Relaxed crystal structures

Li5Hf3N6 (P31m), relaxed in r2SCAN:
{"group": "P31m", "cell": {"a": 5.618, "c": 5.387}, "sites": [["Hf", "3c", 0.3306, 0, 0], ["N", "1a", 0, 0, 0.2094], ["N", "2b", "1/3", "2/3", 0.2296], ["N", "3c", 0.6553, 0, 0.7878], ["Li", "2b", "1/3", "2/3", 0.6153], ["Li", "3c", 0.7044, 0, 0.4121]]}

Zn6Hf7N14 (P3), relaxed in r2SCAN:
{"group": "P3", "cell": {"a": 8.595, "c": 5.272}, "sites": [["Hf", "1b", "1/3", "2/3", 0], ["Hf", "3d", 0.7694, 0.8154, -0.0089], ["Hf", "3d", 0.9051, 0.5234, 0.0099], ["N", "1a", 0, 0, 0.1661], ["N", "3d", 0.4252, 0.143, 0.1927], ["N", "3d", 0.5701, 0.8549, 0.188], ["N", "1c", "2/3", "1/3", 0.7528], ["N", "3d", 0.0959, 0.4754, 0.7443], ["N", "3d", 0.2534, 0.2028, 0.7599], ["Zn", "3d", 0.4221, 0.1426, 0.5566], ["Zn", "3d", 0.5799, 0.8619, 0.5521]]}

Zn8Hf9N18 (P3m1), relaxed in r2SCAN:
{"group": "P3m1", "cell": {"a": 9.744, "c": 5.275}, "sites": [["Hf", "3d", 0.1074, -0.1074, -0.01], ["Hf", "3d", 0.4448, -0.4448, 0.0003], ["Hf", "3d", 0.7784, -0.7784, 0.0119], ["N", "1a", 0, 0, 0.1649], ["N", "1b", "1/3", "2/3", 0.1833], ["N", "1c", "2/3", "1/3", 0.1997], ["N", "6e", 0.3327, -0.0023, 0.189], ["N", "3d", 0.2226, -0.2226, 0.7412], ["N", "3d", 0.5556, -0.5556, 0.7514], ["N", "3d", 0.882, -0.882, 0.7601], ["Zn", "1b", "1/3", "2/3", 0.5488], ["Zn", "1c", "2/3", "1/3", 0.5641], ["Zn", "6e", 0.3278, 0.0019, 0.553]]}
